Relaxed structures: NaCaP

In NaCaP, a fraction x of the P atoms was replaced by As. Every composition used one cell of 12 atoms with 4 of these sites, and the atoms and the lattice relaxed.

NaCaP (F-43m), relaxed in optB86b-vdW (VASP):
{"group": "F-43m", "cell": {"a": 6.729}, "sites": [["Ca", "4b", 0, 0, 0.5], ["Na", "4a", 0, 0, 0], ["P", "4d", 0.25, 0.25, 0.75]]}

NaCaP (F-43m), relaxed in LDA (CP2K):
{"group": "F-43m", "cell": {"a": 6.667}, "sites": [["Ca", "4b", 0, 0, 0.5], ["Na", "4a", 0, 0, 0], ["P", "4d", 0.25, 0.25, 0.75]]}

Na4Ca4AsP3 (P-43m), relaxed in PBEsol (our DFT code):
{"group": "P-43m", "cell": {"a": 6.752}, "sites": [["As", "1b", 0.5, 0.5, 0.5], ["Ca", "4e", 0.2467, 0.2467, 0.2467], ["Na", "4e", 0.2497, 0.2497, 0.7503], ["P", "3d", 0, 0, 0.5]]}

Na4Ca4AsP3 (P-43m), relaxed in optB86b-vdW (VASP):
{"group": "P-43m", "cell": {"a": 6.772}, "sites": [["As", "1b", 0.5, 0.5, 0.5], ["Ca", "4e", 0.2467, 0.2467, 0.2467], ["Na", "4e", 0.2496, 0.2496, 0.7504], ["P", "3d", 0, 0, 0.5]]}

Na2Ca2AsP (P-4m2), relaxed in PBEsol (our DFT code):
{"group": "P-4m2", "cell": {"a": 4.803, "c": 6.796}, "sites": [["As", "1b", 0.5, 0.5, 0], ["Ca", "2g", 0, 0.5, 0.7431], ["Na", "2g", 0, 0.5, 0.2501], ["P", "1d", 0, 0, 0.5]]}

Na2Ca2AsP (P-4m2), relaxed in optB86b-vdW (VASP):
{"group": "P-4m2", "cell": {"a": 4.818, "c": 6.818}, "sites": [["As", "1b", 0.5, 0.5, 0], ["Ca", "2g", 0, 0.5, 0.743], ["Na", "2g", 0, 0.5, 0.2504], ["P", "1d", 0, 0, 0.5]]}

Na2Ca2AsP (P-4m2), relaxed in r2SCAN+D3(BJ) (our DFT code):
{"group": "P-4m2", "cell": {"a": 4.799, "c": 6.79}, "sites": [["As", "1b", 0.5, 0.5, 0], ["Ca", "2g", 0, 0.5, 0.7436], ["Na", "2g", 0, 0.5, 0.2503], ["P", "1d", 0, 0, 0.5]]}

Na2Ca2AsP (P-4m2), relaxed in LDA (CP2K):
{"group": "P-4m2", "cell": {"a": 4.758, "c": 6.729}, "sites": [["As", "1b", 0.5, 0.5, 0], ["Ca", "2g", 0, 0.5, 0.7415], ["Na", "2g", 0, 0.5, 0.244], ["P", "1d", 0, 0, 0.5]]}

Na4Ca4As3P (P-43m), relaxed in PBEsol (our DFT code):
{"group": "P-43m", "cell": {"a": 6.834}, "sites": [["As", "3c", 0, 0.5, 0.5], ["Ca", "4e", 0.2463, 0.2463, 0.7537], ["Na", "4e", 0.2502, 0.2502, 0.2502], ["P", "1a", 0, 0, 0]]}

Na4Ca4As3P (P-43m), relaxed in optB86b-vdW (VASP):
{"group": "P-43m", "cell": {"a": 6.858}, "sites": [["As", "3c", 0, 0.5, 0.5], ["Ca", "4e", 0.2463, 0.2463, 0.7537], ["Na", "4e", 0.2501, 0.2501, 0.2501], ["P", "1a", 0, 0, 0]]}

NaCaAs (F-43m), relaxed in optB86b-vdW (VASP):
{"group": "F-43m", "cell": {"a": 6.901}, "sites": [["As", "4d", 0.25, 0.25, 0.75], ["Ca", "4b", 0, 0, 0.5], ["Na", "4a", 0, 0, 0]]}

NaCaAs (F-43m), relaxed in LDA (CP2K):
{"group": "F-43m", "cell": {"a": 6.792}, "sites": [["As", "4d", 0.25, 0.25, 0.75], ["Ca", "4b", 0, 0, 0.5], ["Na", "4a", 0, 0, 0]]}
